Relaxed structures from a DFT study of an adatom of Au on free-standing monolayer 2H-WTe2

They can include metastable forms and reference structures, such as a clean host or a free molecule. Learned potentials proposed many of the starting structures, and made any amorphous part.

A slab (AuTe162W81, charge +1), relaxed in r2SCAN+rVV10:
244
Lattice="31.8425 0 0 -15.9212 27.5764 0 0 0 20" pbc="T T F"
Te 0 2.043 7.271
Te 7.08 2.045 7.269
Te 10.618 2.044 7.26
Te 14.153 2.043 7.257
Te 17.689 2.043 7.257
Te 21.224 2.045 7.258
Te 24.762 2.046 7.27
Te 3.547 2.053 7.267
Te 28.295 2.053 7.266
Te -1.771 5.101 7.281
Te 1.771 5.101 7.279
Te 5.312 5.112 7.262
Te 8.849 5.109 7.258
Te 12.385 5.108 7.257
Te 15.921 5.107 7.255
Te 19.458 5.108 7.257
Te 22.994 5.109 7.258
Te 26.53 5.112 7.262
Te -3.538 8.17 7.266
Te 0 8.168 7.264
Te 3.538 8.169 7.266
Te 7.078 8.172 7.262
Te 10.616 8.171 7.257
Te 14.153 8.171 7.255
Te 17.69 8.171 7.255
Te 21.227 8.171 7.257
Te 24.765 8.172 7.262
Te -5.308 11.235 7.262
Te -1.769 11.232 7.265
Te 1.769 11.232 7.265
Te 5.308 11.235 7.262
Te 8.845 11.235 7.259
Te 12.383 11.233 7.257
Te 15.921 11.233 7.257
Te 19.459 11.233 7.257
Te 22.997 11.235 7.259
Te -7.077 14.299 7.262
Te -3.539 14.299 7.263
Te 0 14.298 7.263
Te 3.539 14.299 7.263
Te 7.077 14.299 7.262
Te 10.614 14.297 7.262
Te 14.152 14.295 7.26
Te 17.691 14.295 7.26
Te 21.229 14.297 7.262
Te -8.846 17.363 7.266
Te -5.309 17.364 7.265
Te -1.77 17.363 7.263
Te 1.77 17.363 7.263
Te 5.309 17.364 7.265
Te 8.846 17.363 7.266
Te 12.382 17.356 7.261
Te 15.921 17.358 7.269
Te 19.461 17.356 7.262
Te -10.621 20.428 7.28
Te -7.079 20.429 7.265
Te -3.54 20.428 7.265
Te 0 20.428 7.263
Te 3.54 20.428 7.265
Te 7.079 20.429 7.264
Te 10.621 20.428 7.279
Te 14.148 20.414 7.266
Te 17.695 20.414 7.265
Te -12.383 23.491 7.271
Te -8.849 23.496 7.279
Te -5.308 23.492 7.266
Te -1.769 23.492 7.262
Te 1.769 23.492 7.262
Te 5.308 23.492 7.266
Te 8.849 23.497 7.279
Te 12.383 23.491 7.269
Te 15.922 23.476 7.297
Te -14.139 26.563 7.296
Te -10.601 26.558 7.266
Te -7.069 26.557 7.262
Te -3.536 26.556 7.262
Te 0 26.555 7.259
Te 3.536 26.556 7.262
Te 7.069 26.558 7.261
Te 10.601 26.559 7.266
Te 14.139 26.563 7.299
W 0.002 0.018 9.083
W 3.581 0.025 9.071
W 7.088 -0.002 9.067
W 10.617 0.003 9.061
W 14.154 0.003 9.058
W 17.688 0.003 9.058
W 21.226 0.004 9.061
W 28.26 0.027 9.071
W 1.767 3.048 9.078
W 30.075 3.046 9.078
W 5.311 3.076 9.068
W 8.853 3.069 9.061
W 12.386 3.065 9.057
W 15.921 3.066 9.056
W 19.456 3.065 9.057
W 22.989 3.069 9.061
W 26.533 3.076 9.068
W 0.001 6.131 9.07
W 3.549 6.127 9.067
W 7.081 6.128 9.061
W 10.617 6.13 9.057
W 14.154 6.129 9.055
W 17.689 6.129 9.055
W 21.226 6.13 9.057
W 24.761 6.128 9.061
W 28.293 6.128 9.068
W -5.308 9.193 9.062
W -1.767 9.188 9.065
W 1.767 9.188 9.065
W 5.308 9.193 9.062
W 8.849 9.193 9.058
W 12.385 9.191 9.056
W 15.921 9.19 9.055
W 19.458 9.191 9.056
W 22.994 9.193 9.058
W -7.078 12.255 9.06
W -3.54 12.255 9.062
W 0 12.255 9.063
W 3.54 12.255 9.062
W 7.078 12.255 9.06
W 10.616 12.253 9.058
W 14.152 12.253 9.057
W 17.691 12.253 9.057
W 21.227 12.253 9.058
W -8.845 15.319 9.062
W -5.309 15.319 9.062
W -1.769 15.32 9.062
W 1.769 15.32 9.062
W 5.309 15.319 9.062
W 8.845 15.319 9.062
W 12.385 15.317 9.061
W 15.921 15.311 9.06
W 19.458 15.317 9.061
W -7.079 18.388 9.064
W -3.539 18.385 9.063
W 0 18.385 9.062
W 3.539 18.385 9.063
W 7.079 18.388 9.064
W 10.621 18.376 9.067
W 14.144 18.375 9.066
W 17.699 18.376 9.067
W 21.222 18.376 9.067
W -8.843 21.448 9.07
W -5.312 21.449 9.064
W 5.312 21.449 9.065
W 8.843 21.447 9.069
W 15.922 21.397 9.071
W -1.769 21.451 9.062
W 1.769 21.451 9.062
W 12.397 21.46 9.077
W 19.445 21.458 9.078
W -14.136 24.505 9.083
W -10.629 24.519 9.078
W -7.072 24.522 9.067
W -3.537 24.513 9.062
W 0 24.514 9.06
W 3.537 24.513 9.062
W 7.071 24.523 9.067
W 10.631 24.519 9.077
W 14.135 24.503 9.082
W 8.833 27.573 9.067
Te 15.921 23.473 10.845
Te -14.136 26.564 10.846
Te 14.136 26.564 10.844
Te 7.088 2.05 10.86
Te 10.622 2.047 10.86
Te 14.155 2.046 10.857
Te 17.688 2.046 10.857
Te 21.221 2.047 10.86
Te 24.754 2.05 10.859
Te 0 2.054 10.891
Te 3.556 2.062 10.876
Te 28.286 2.063 10.877
Te -1.774 5.11 10.864
Te 1.775 5.11 10.865
Te 5.318 5.117 10.869
Te 8.853 5.111 10.86
Te 12.387 5.109 10.855
Te 15.921 5.108 10.855
Te 19.456 5.109 10.855
Te 22.989 5.111 10.86
Te 26.524 5.117 10.869
Te -3.541 8.174 10.864
Te 0 8.173 10.868
Te 3.541 8.174 10.864
Te 7.081 8.174 10.858
Te 10.618 8.172 10.857
Te 14.154 8.17 10.855
Te 17.689 8.17 10.855
Te 21.225 8.172 10.857
Te 24.761 8.174 10.858
Te -5.309 11.235 10.861
Te -1.77 11.235 10.861
Te 1.77 11.235 10.861
Te 5.309 11.235 10.861
Te 8.847 11.234 10.858
Te 12.384 11.231 10.857
Te 15.921 11.231 10.855
Te 19.458 11.231 10.857
Te 22.995 11.234 10.858
Te -7.077 14.297 10.861
Te -3.539 14.299 10.86
Te 0 14.299 10.861
Te 3.539 14.299 10.86
Te 7.077 14.297 10.861
Te 10.614 14.293 10.858
Te 14.152 14.29 10.86
Te 17.691 14.29 10.86
Te 21.228 14.293 10.858
Te 12.38 17.348 10.868
Te 15.921 17.349 10.859
Te 19.462 17.348 10.868
Te -8.844 17.359 10.862
Te -5.307 17.362 10.861
Te -1.769 17.363 10.861
Te 1.769 17.363 10.861
Te 5.307 17.362 10.861
Te 8.844 17.359 10.862
Te -10.615 20.421 10.863
Te -7.074 20.426 10.868
Te -3.538 20.428 10.861
Te 0 20.428 10.86
Te 3.538 20.428 10.861
Te 7.075 20.426 10.868
Te 10.615 20.421 10.863
Te 14.144 20.402 10.875
Te 17.698 20.402 10.876
Te -12.374 23.486 10.89
Te -8.84 23.494 10.864
Te -5.303 23.492 10.862
Te -1.767 23.493 10.861
Te 1.767 23.493 10.861
Te 5.303 23.492 10.864
Te 8.84 23.495 10.862
Te 12.373 23.485 10.891
Te -10.588 26.561 10.876
Te -7.062 26.56 10.868
Te -3.533 26.558 10.858
Te 0 26.557 10.858
Te 3.533 26.558 10.858
Te 7.062 26.56 10.869
Te 10.588 26.561 10.876
Au 15.92 25.536 12.745

A slab (AuTe72W36, net moment 1 μB), relaxed in rev-vdW-DF2:
109
Lattice="21.2486 0 0 -10.6243 18.4018 0 0 0 20" pbc="T T F"
Te 0 2.033 7.141
Te 7.082 2.044 7.124
Te 10.625 2.043 7.119
Te 14.168 2.044 7.125
Te 3.541 2.051 7.122
Te 17.708 2.051 7.122
Te -1.768 5.106 7.136
Te 1.769 5.106 7.136
Te 5.311 5.114 7.123
Te 8.853 5.112 7.12
Te 12.396 5.112 7.119
Te 15.938 5.114 7.122
Te -3.539 8.18 7.13
Te 0.001 8.178 7.131
Te 3.54 8.18 7.131
Te 7.08 8.178 7.123
Te 10.625 8.18 7.124
Te 14.169 8.178 7.123
Te -5.315 11.25 7.135
Te -1.77 11.246 7.132
Te 1.772 11.246 7.132
Te 5.316 11.25 7.136
Te 8.848 11.243 7.123
Te 12.401 11.243 7.122
Te -7.092 14.318 7.141
Te -3.547 14.313 7.136
Te 0 14.31 7.13
Te 3.548 14.313 7.137
Te 7.093 14.318 7.142
Te -5.307 17.376 7.121
Te -1.769 17.377 7.123
Te 1.769 17.377 7.123
Te 5.308 17.376 7.122
Te 10.625 14.315 7.153
Te -8.856 17.378 7.154
Te 8.856 17.378 7.154
W 3.565 0.013 8.934
W 10.625 0.001 8.938
W 17.684 0.013 8.934
W 5.311 3.072 8.939
W 8.856 3.067 8.935
W 12.393 3.068 8.935
W 15.939 3.072 8.939
W 0.001 6.136 8.949
W 3.545 6.133 8.944
W 7.083 6.133 8.938
W 10.625 6.132 8.935
W 14.166 6.133 8.938
W 17.704 6.134 8.944
W -5.313 9.199 8.944
W -1.769 9.201 8.947
W 1.77 9.201 8.947
W 5.315 9.199 8.944
W 8.85 9.199 8.939
W 12.4 9.199 8.939
W 10.625 12.242 8.934
W -3.54 12.267 8.948
W 0.001 12.267 8.947
W 3.541 12.267 8.949
W -1.769 15.337 8.944
W 1.769 15.337 8.944
W -3.538 18.398 8.939
W 3.539 18.397 8.939
W 0 0.001 8.975
W 1.77 3.058 8.952
W 19.479 3.058 8.952
W 7.09 12.272 8.952
W 14.159 12.272 8.952
W -8.854 15.334 8.975
W -5.319 15.339 8.952
W 5.321 15.339 8.952
W 8.854 15.334 8.975
Te 7.086 2.046 10.75
Te 14.163 2.046 10.749
Te 3.551 2.048 10.762
Te 10.625 2.046 10.752
Te 17.698 2.048 10.762
Te 0 2.052 10.782
Te -1.773 5.111 10.76
Te 1.774 5.111 10.761
Te 5.317 5.112 10.758
Te 8.856 5.11 10.752
Te 12.394 5.111 10.752
Te 15.933 5.112 10.758
Te -3.542 8.178 10.76
Te 0.001 8.179 10.765
Te 3.543 8.178 10.76
Te 7.085 8.174 10.758
Te 10.625 8.175 10.75
Te 14.165 8.174 10.757
Te -5.313 11.243 10.761
Te -1.77 11.245 10.764
Te 1.771 11.245 10.764
Te 5.315 11.243 10.761
Te 8.856 11.236 10.762
Te 12.394 11.236 10.762
Te -7.077 14.309 10.781
Te -3.54 14.315 10.76
Te 0 14.314 10.761
Te 3.541 14.315 10.76
Te 7.077 14.309 10.781
Te 10.625 14.298 10.778
Te -8.841 17.387 10.777
Te -5.304 17.386 10.763
Te -1.768 17.382 10.757
Te 1.768 17.383 10.757
Te 5.305 17.386 10.763
Te 8.841 17.387 10.777
Au 10.629 16.357 12.881

A slab (AuTe162W81, net moment 1 μB), relaxed in r2SCAN+rVV10:
244
Lattice="31.8425 0 0 -15.9212 27.5764 0 0 0 20" pbc="T T F"
Te 0.001 2.031 7.192
Te 3.54 2.049 7.174
Te 7.077 2.042 7.176
Te 10.615 2.043 7.176
Te 14.152 2.043 7.178
Te 17.69 2.043 7.178
Te 21.228 2.043 7.178
Te 24.769 2.043 7.178
Te 28.307 2.048 7.175
Te -1.768 5.1 7.189
Te 1.767 5.1 7.186
Te 5.307 5.108 7.175
Te 8.845 5.107 7.176
Te 12.383 5.107 7.178
Te 15.921 5.107 7.178
Te 19.459 5.107 7.178
Te 22.997 5.107 7.178
Te 26.536 5.109 7.177
Te -3.538 8.171 7.178
Te -0.001 8.169 7.18
Te 3.537 8.17 7.179
Te 7.076 8.171 7.178
Te 10.614 8.171 7.178
Te 14.152 8.171 7.178
Te 17.69 8.171 7.178
Te 21.228 8.171 7.178
Te 24.766 8.171 7.178
Te -5.307 11.235 7.178
Te -1.769 11.235 7.178
Te 1.769 11.235 7.178
Te 5.307 11.235 7.178
Te 8.845 11.235 7.178
Te 12.383 11.235 7.178
Te 15.921 11.235 7.178
Te 19.459 11.235 7.178
Te 22.997 11.235 7.178
Te -7.076 14.299 7.178
Te -3.538 14.299 7.178
Te 0 14.299 7.178
Te 3.538 14.299 7.178
Te 7.076 14.299 7.178
Te 10.614 14.299 7.178
Te 14.152 14.299 7.178
Te 17.691 14.299 7.177
Te 21.228 14.299 7.178
Te -8.845 17.363 7.18
Te -5.307 17.363 7.178
Te -1.769 17.363 7.178
Te 1.769 17.363 7.178
Te 5.307 17.363 7.178
Te 8.845 17.363 7.178
Te 12.38 17.362 7.175
Te 15.921 17.365 7.175
Te 19.461 17.363 7.178
Te -10.618 20.431 7.187
Te -7.077 20.426 7.181
Te -3.538 20.427 7.178
Te 0 20.427 7.178
Te 3.538 20.427 7.178
Te 7.075 20.426 7.179
Te 10.615 20.43 7.183
Te 14.145 20.425 7.173
Te 17.696 20.426 7.175
Te -12.39 23.497 7.194
Te -8.849 23.492 7.188
Te -5.307 23.49 7.179
Te -1.769 23.491 7.178
Te 1.769 23.491 7.178
Te 5.307 23.491 7.178
Te 8.849 23.492 7.185
Te 12.392 23.496 7.191
Te 15.923 23.494 7.201
Te -14.151 26.554 7.205
Te -10.605 26.552 7.173
Te -7.073 26.554 7.176
Te -3.538 26.555 7.178
Te 0 26.555 7.178
Te 3.538 26.555 7.178
Te 7.076 26.554 7.175
Te 10.61 26.552 7.173
Te 14.155 26.554 7.204
W 0.002 0.001 9.007
W 3.566 0.013 8.969
W 7.082 -0.003 8.975
W 10.615 0.001 8.976
W 14.152 0 8.977
W 17.69 0 8.977
W 21.228 0 8.977
W 28.282 0.012 8.969
W 1.769 3.056 8.987
W 5.309 3.069 8.974
W 8.847 3.065 8.974
W 12.383 3.064 8.977
W 15.921 3.064 8.977
W 19.459 3.064 8.977
W 22.997 3.065 8.974
W 26.539 3.069 8.976
W 30.076 3.054 8.988
W -3.541 6.128 8.98
W 0.001 6.128 8.983
W 3.54 6.126 8.978
W 7.076 6.128 8.975
W 10.614 6.128 8.977
W 14.152 6.128 8.977
W 17.69 6.128 8.977
W 21.228 6.128 8.977
W 24.766 6.128 8.977
W -5.307 9.192 8.977
W -1.769 9.192 8.977
W 1.768 9.192 8.978
W 5.307 9.192 8.977
W 8.845 9.192 8.977
W 12.383 9.192 8.977
W 15.921 9.192 8.977
W 19.459 9.192 8.977
W 22.997 9.192 8.977
W -7.076 12.256 8.977
W -3.538 12.256 8.977
W 0 12.256 8.977
W 3.538 12.256 8.977
W 7.076 12.256 8.977
W 10.614 12.256 8.977
W 14.152 12.256 8.977
W 17.69 12.256 8.977
W 21.228 12.256 8.977
W -8.845 15.32 8.977
W -5.307 15.32 8.977
W -1.769 15.32 8.977
W 1.769 15.32 8.977
W 5.307 15.32 8.977
W 8.845 15.32 8.977
W 12.383 15.32 8.977
W 15.922 15.32 8.974
W 19.459 15.32 8.976
W -10.615 18.383 8.98
W -7.076 18.384 8.978
W -3.538 18.384 8.977
W 0 18.384 8.977
W 3.538 18.384 8.977
W 7.076 18.384 8.977
W 10.614 18.383 8.977
W 14.147 18.383 8.973
W 17.692 18.384 8.975
W -8.845 21.447 8.983
W -5.307 21.448 8.978
W -1.769 21.448 8.977
W 1.769 21.448 8.977
W 5.307 21.448 8.977
W 8.842 21.446 8.98
W 15.92 21.425 8.968
W -12.388 21.453 8.987
W 12.385 21.452 8.984
W -14.153 24.51 9.008
W -10.619 24.517 8.988
W -7.074 24.514 8.979
W -3.538 24.512 8.977
W 0 24.512 8.977
W 3.538 24.512 8.977
W 7.074 24.515 8.978
W 10.621 24.516 8.985
W 14.153 24.51 9.006
W 8.843 27.572 8.974
Te 0.002 2.047 10.8
Te 3.549 2.047 10.78
Te 7.081 2.045 10.77
Te 10.615 2.043 10.774
Te 14.152 2.043 10.775
Te 17.69 2.043 10.775
Te 21.228 2.043 10.775
Te 24.766 2.044 10.77
Te 28.298 2.045 10.781
Te -1.771 5.105 10.779
Te 1.772 5.106 10.779
Te 5.311 5.108 10.776
Te 8.846 5.107 10.774
Te 12.383 5.107 10.775
Te 15.921 5.107 10.775
Te 19.459 5.107 10.775
Te 22.997 5.107 10.775
Te 26.532 5.107 10.778
Te -3.538 8.171 10.775
Te 0 8.17 10.779
Te 3.538 8.17 10.775
Te 7.076 8.171 10.775
Te 10.614 8.171 10.775
Te 14.152 8.171 10.775
Te 17.69 8.171 10.775
Te 21.228 8.171 10.775
Te 24.766 8.171 10.775
Te -5.307 11.235 10.775
Te -1.769 11.235 10.775
Te 1.769 11.235 10.775
Te 5.307 11.235 10.775
Te 8.845 11.235 10.775
Te 12.383 11.235 10.775
Te 15.921 11.235 10.775
Te 19.459 11.235 10.775
Te 22.997 11.235 10.775
Te -7.076 14.299 10.775
Te -3.538 14.299 10.775
Te 0 14.299 10.775
Te 3.538 14.299 10.775
Te 7.076 14.299 10.775
Te 10.614 14.299 10.775
Te 14.152 14.299 10.775
Te 17.69 14.299 10.774
Te 21.228 14.299 10.775
Te -8.846 17.363 10.777
Te -5.307 17.363 10.775
Te -1.769 17.363 10.775
Te 1.769 17.363 10.775
Te 5.307 17.363 10.775
Te 8.845 17.363 10.775
Te 12.383 17.361 10.774
Te 15.919 17.362 10.771
Te 19.457 17.361 10.776
Te -10.616 20.425 10.781
Te -7.076 20.426 10.778
Te -3.538 20.427 10.775
Te 0 20.427 10.775
Te 3.538 20.427 10.775
Te 7.075 20.426 10.778
Te 10.613 20.424 10.777
Te 14.151 20.418 10.777
Te 17.688 20.419 10.779
Te -12.377 23.489 10.799
Te -8.842 23.493 10.779
Te -5.307 23.491 10.776
Te -1.769 23.491 10.775
Te 1.769 23.491 10.775
Te 5.307 23.491 10.775
Te 8.843 23.492 10.776
Te 12.378 23.487 10.796
Te 15.921 23.475 10.796
Te -14.136 26.563 10.792
Te -10.603 26.562 10.782
Te -7.072 26.557 10.776
Te -3.538 26.555 10.775
Te 0 26.555 10.775
Te 3.538 26.555 10.775
Te 7.075 26.557 10.776
Te 10.607 26.559 10.78
Te 14.141 26.561 10.794
Au 15.933 25.533 12.827

A slab (AuTe72W36, charge -1), relaxed in rev-vdW-DF2:
109
Lattice="21.2486 0 0 -10.6243 18.4018 0 0 0 20" pbc="T T F"
Te 10.624 2.042 7.048
Te 8.851 5.113 7.049
Te 12.397 5.113 7.048
Te -5.313 17.373 7.05
Te 5.313 17.373 7.05
Te 0 2.018 7.089
Te 3.535 2.047 7.051
Te 7.079 2.043 7.052
Te 14.17 2.042 7.052
Te 17.713 2.047 7.05
Te -1.765 5.104 7.067
Te 1.765 5.104 7.066
Te 5.307 5.114 7.053
Te 15.941 5.114 7.053
Te -3.538 8.18 7.061
Te 0 8.178 7.064
Te 3.538 8.18 7.061
Te 7.078 8.182 7.054
Te 10.624 8.183 7.051
Te 14.171 8.182 7.054
Te -1.771 11.246 7.065
Te 1.771 11.246 7.065
Te 8.849 11.25 7.051
Te 12.4 11.25 7.051
Te -5.316 11.254 7.065
Te 5.316 11.254 7.065
Te -7.107 14.326 7.091
Te -3.551 14.311 7.066
Te 0 14.309 7.06
Te 3.551 14.311 7.067
Te 7.106 14.326 7.09
Te 10.624 14.331 7.085
Te -8.87 17.37 7.086
Te -1.771 17.374 7.054
Te 1.771 17.374 7.053
Te 8.87 17.37 7.087
W 3.551 0.004 8.853
W 10.625 -0.001 8.866
W 17.697 0.005 8.854
W 1.775 3.063 8.883
W 5.309 3.07 8.865
W 8.855 3.067 8.861
W 12.393 3.068 8.861
W 15.941 3.07 8.865
W 19.473 3.062 8.883
W -3.54 6.134 8.873
W 0 6.136 8.88
W 3.54 6.134 8.873
W 7.081 6.134 8.866
W 10.624 6.133 8.861
W 14.167 6.134 8.866
W -5.31 9.203 8.873
W -1.769 9.201 8.878
W 1.769 9.201 8.878
W 5.311 9.203 8.873
W 8.851 9.202 8.865
W 12.398 9.203 8.865
W -3.541 12.267 8.88
W 0 12.267 8.878
W 3.54 12.266 8.88
W 7.088 12.265 8.883
W 10.625 12.259 8.854
W 14.16 12.264 8.883
W -5.312 15.343 8.883
W -1.771 15.332 8.873
W 1.771 15.333 8.873
W 5.313 15.342 8.883
W 8.874 15.345 8.929
W 12.374 15.347 8.929
W -3.542 18.398 8.865
W 3.542 18.397 8.865
W 10.626 18.38 8.929
Te 0 2.048 10.713
Te 3.548 2.036 10.687
Te 7.083 2.045 10.674
Te 10.624 2.046 10.678
Te 14.166 2.045 10.674
Te 17.7 2.036 10.688
Te -1.773 5.109 10.692
Te 1.773 5.109 10.693
Te 5.314 5.109 10.683
Te 8.855 5.111 10.677
Te 12.394 5.111 10.677
Te 15.935 5.109 10.683
Te -3.543 8.178 10.689
Te 0 8.179 10.695
Te 3.543 8.177 10.689
Te 7.086 8.178 10.682
Te 10.624 8.178 10.675
Te 14.163 8.178 10.682
Te -5.315 11.245 10.693
Te -1.77 11.245 10.694
Te 1.77 11.245 10.695
Te 5.315 11.245 10.693
Te 8.865 11.244 10.687
Te 12.384 11.244 10.688
Te -7.08 14.311 10.711
Te -3.542 14.315 10.692
Te 0 14.315 10.689
Te 3.542 14.315 10.692
Te 7.08 14.311 10.712
Te -5.316 17.39 10.688
Te -1.772 17.382 10.682
Te 1.772 17.382 10.682
Te 5.316 17.39 10.689
Te 10.624 14.298 10.755
Te -8.841 17.387 10.755
Te 8.84 17.387 10.753
Au 10.628 16.358 12.952

A slab (AuTe162W81, charge -1), relaxed in r2SCAN+rVV10:
244
Lattice="31.8425 0 0 -15.9212 27.5764 0 0 0 20" pbc="T T F"
Te 3.53 2.045 7.125
Te 7.069 2.039 7.122
Te 10.611 2.038 7.116
Te 14.151 2.038 7.114
Te 17.691 2.039 7.114
Te 21.232 2.038 7.115
Te 24.773 2.039 7.122
Te 28.313 2.045 7.123
Te -1.762 5.096 7.14
Te 1.762 5.096 7.14
Te 5.3 5.107 7.123
Te 8.839 5.106 7.116
Te 12.38 5.105 7.112
Te 15.921 5.105 7.11
Te 19.462 5.105 7.112
Te 23.003 5.106 7.117
Te 26.543 5.107 7.123
Te -3.533 8.168 7.128
Te 0 8.167 7.134
Te 3.533 8.168 7.13
Te 7.07 8.171 7.121
Te 10.61 8.172 7.114
Te 14.151 8.172 7.11
Te 17.692 8.172 7.11
Te 21.233 8.172 7.114
Te 24.772 8.172 7.121
Te -5.303 11.236 7.127
Te -1.767 11.234 7.132
Te 1.767 11.234 7.132
Te 5.303 11.236 7.126
Te 8.841 11.237 7.119
Te 12.38 11.238 7.114
Te 15.921 11.238 7.112
Te 19.462 11.238 7.114
Te 23.002 11.237 7.12
Te -7.073 14.302 7.127
Te -3.536 14.3 7.131
Te 0 14.299 7.133
Te 3.536 14.3 7.13
Te 7.073 14.302 7.126
Te 10.611 14.303 7.12
Te 14.15 14.304 7.115
Te 17.693 14.305 7.114
Te 21.232 14.303 7.121
Te -8.844 17.369 7.132
Te -5.307 17.365 7.132
Te -1.769 17.363 7.133
Te 1.769 17.363 7.132
Te 5.307 17.365 7.131
Te 8.845 17.369 7.129
Te 12.379 17.369 7.123
Te 15.921 17.37 7.121
Te 19.463 17.369 7.124
Te -10.62 20.438 7.139
Te -7.08 20.429 7.135
Te -3.54 20.426 7.132
Te 0 20.425 7.13
Te 3.539 20.426 7.131
Te 7.08 20.429 7.133
Te 10.62 20.438 7.138
Te 14.146 20.433 7.124
Te 17.697 20.433 7.124
Te -8.858 23.49 7.14
Te -5.312 23.487 7.13
Te -1.77 23.487 7.126
Te 1.77 23.487 7.126
Te 5.312 23.488 7.129
Te 8.858 23.49 7.139
Te -10.616 26.547 7.123
Te -7.079 26.549 7.124
Te -3.54 26.55 7.121
Te 0 26.55 7.119
Te 3.54 26.55 7.12
Te 7.079 26.549 7.123
Te 10.616 26.547 7.122
Te 0 2.013 7.168
Te -12.409 23.506 7.17
Te 12.409 23.506 7.168
Te 15.921 23.511 7.165
Te -14.17 26.545 7.166
Te 14.17 26.545 7.168
W 3.552 0.006 8.909
W 10.614 -0.002 8.918
W 14.152 -0.002 8.915
W 17.69 -0.002 8.915
W 21.229 -0.002 8.917
W 28.29 0.008 8.909
W 1.774 3.061 8.943
W 5.304 3.067 8.92
W 8.846 3.064 8.914
W 12.382 3.062 8.911
W 15.921 3.063 8.909
W 19.46 3.062 8.91
W 22.996 3.064 8.913
W 26.54 3.067 8.92
W 30.068 3.06 8.943
W -3.537 6.128 8.928
W 0 6.13 8.937
W 3.536 6.127 8.928
W 7.074 6.128 8.918
W 10.612 6.128 8.911
W 14.152 6.128 8.907
W 17.691 6.128 8.907
W 21.23 6.128 8.91
W 24.768 6.128 8.919
W -5.305 9.193 8.923
W -1.768 9.193 8.929
W 1.768 9.193 8.931
W 5.305 9.193 8.923
W 8.844 9.193 8.915
W 12.382 9.193 8.909
W 15.921 9.192 8.907
W 19.46 9.193 8.909
W 22.999 9.193 8.915
W -7.075 12.257 8.922
W -3.537 12.257 8.928
W 0 12.257 8.931
W 3.537 12.257 8.928
W 7.075 12.257 8.921
W 10.613 12.257 8.915
W 14.151 12.258 8.91
W 17.691 12.258 8.91
W 21.23 12.257 8.915
W -8.843 15.321 8.923
W -5.306 15.321 8.928
W -1.768 15.321 8.931
W 1.768 15.321 8.93
W 5.306 15.321 8.927
W 8.843 15.321 8.922
W 12.382 15.322 8.917
W 15.921 15.32 8.913
W 19.461 15.322 8.916
W -10.613 18.387 8.928
W -7.075 18.385 8.933
W -3.537 18.384 8.931
W 0 18.384 8.93
W 3.537 18.384 8.93
W 7.075 18.385 8.93
W 10.614 18.387 8.927
W 14.149 18.386 8.919
W 17.693 18.386 8.92
W -8.844 21.447 8.937
W -5.307 21.447 8.931
W -1.769 21.447 8.928
W 1.769 21.447 8.927
W 5.307 21.447 8.93
W 8.844 21.447 8.936
W 12.388 21.445 8.942
W 15.922 21.435 8.909
W 19.454 21.444 8.943
W -10.614 24.52 8.943
W -7.077 24.51 8.928
W -3.538 24.51 8.923
W 0 24.511 8.921
W 3.538 24.51 8.922
W 7.077 24.511 8.927
W 10.614 24.52 8.942
W -8.846 27.572 8.92
W 8.845 27.571 8.919
W 14.173 24.523 8.994
W 17.668 24.524 8.994
W 15.922 27.554 8.994
Te 3.547 2.034 10.729
Te 7.077 2.043 10.713
Te 10.614 2.044 10.712
Te 14.152 2.044 10.709
Te 17.691 2.044 10.709
Te 21.229 2.044 10.711
Te 24.766 2.043 10.711
Te 28.295 2.034 10.729
Te -1.772 5.106 10.733
Te 1.772 5.106 10.734
Te 5.309 5.104 10.721
Te 8.846 5.106 10.712
Te 12.383 5.107 10.706
Te 15.921 5.107 10.705
Te 19.459 5.107 10.706
Te 22.997 5.106 10.713
Te 26.533 5.104 10.721
Te -3.539 8.17 10.724
Te 0 8.172 10.733
Te 3.54 8.17 10.725
Te 7.078 8.17 10.716
Te 10.615 8.17 10.709
Te 14.153 8.171 10.705
Te 17.69 8.171 10.705
Te 21.227 8.17 10.709
Te 24.765 8.17 10.716
Te -5.309 11.234 10.723
Te -1.77 11.235 10.728
Te 1.77 11.235 10.728
Te 5.309 11.234 10.722
Te 8.847 11.234 10.715
Te 12.384 11.234 10.709
Te 15.921 11.235 10.706
Te 19.458 11.234 10.709
Te 22.996 11.234 10.715
Te -7.078 14.298 10.723
Te -3.539 14.299 10.727
Te 0 14.299 10.729
Te 3.539 14.299 10.727
Te 7.078 14.298 10.722
Te 10.616 14.298 10.716
Te 14.153 14.299 10.711
Te 17.689 14.298 10.71
Te 21.226 14.298 10.716
Te -8.848 17.362 10.726
Te -5.307 17.362 10.728
Te -1.769 17.363 10.729
Te 1.769 17.363 10.728
Te 5.307 17.362 10.727
Te 8.847 17.362 10.724
Te 12.386 17.363 10.72
Te 15.921 17.362 10.712
Te 19.456 17.363 10.72
Te -10.616 20.425 10.735
Te -7.075 20.426 10.732
Te -3.537 20.428 10.728
Te 0 20.428 10.727
Te 3.538 20.428 10.727
Te 7.075 20.426 10.731
Te 10.616 20.425 10.733
Te 14.164 20.423 10.728
Te 17.678 20.423 10.729
Te -8.845 23.494 10.734
Te -5.307 23.493 10.725
Te -1.769 23.493 10.722
Te 1.769 23.493 10.722
Te 5.307 23.493 10.724
Te 8.845 23.493 10.732
Te -10.617 26.567 10.73
Te -7.077 26.558 10.72
Te -3.538 26.557 10.716
Te 0 26.557 10.715
Te 3.538 26.557 10.716
Te 7.077 26.558 10.72
Te 10.617 26.567 10.73
Te 0 2.047 10.758
Te -12.379 23.489 10.756
Te 12.379 23.488 10.756
Te 15.921 23.472 10.803
Te -14.136 26.565 10.802
Te 14.135 26.565 10.8
Au 15.923 25.534 12.89
